Relaxed crystal structures

La4AsP3 (Pm-3m), relaxed in r2SCAN+rVV10:
{"group": "Pm-3m", "cell": {"a": 6.082}, "sites": [["As", "1a", 0, 0, 0], ["P", "3c", 0, 0.5, 0.5], ["La", "1b", 0.5, 0.5, 0.5], ["La", "3d", 0.5, 0, 0]]}

Ac4AsP3 (Pm-3m), relaxed in r2SCAN+rVV10:
{"group": "Pm-3m", "cell": {"a": 6.323}, "sites": [["As", "1a", 0, 0, 0], ["P", "3c", 0, 0.5, 0.5], ["Ac", "1b", 0.5, 0.5, 0.5], ["Ac", "3d", 0.5, 0, 0]]}

Ac2AsP (P63/mmc), relaxed in r2SCAN+rVV10:
{"group": "P6_3/mmc", "cell": {"a": 4.452, "c": 15.103}, "sites": [["Ac", "4f", "1/3", "2/3", 0.1204], ["P", "2a", 0, 0, 0], ["As", "2d", "1/3", "2/3", 0.75]]}

Ac5AsP4 (P63/mmc), relaxed in r2SCAN+rVV10:
{"group": "P6_3/mmc", "cell": {"a": 4.45, "c": 36.886}, "sites": [["Ac", "2a", 0, 0, 0], ["Ac", "4f", "1/3", "2/3", 0.5984], ["Ac", "4f", "1/3", "2/3", 0.1969], ["P", "4f", "1/3", "2/3", 0.0492], ["P", "4e", 0, 0, 0.1477], ["As", "2d", "1/3", "2/3", 0.75]]}
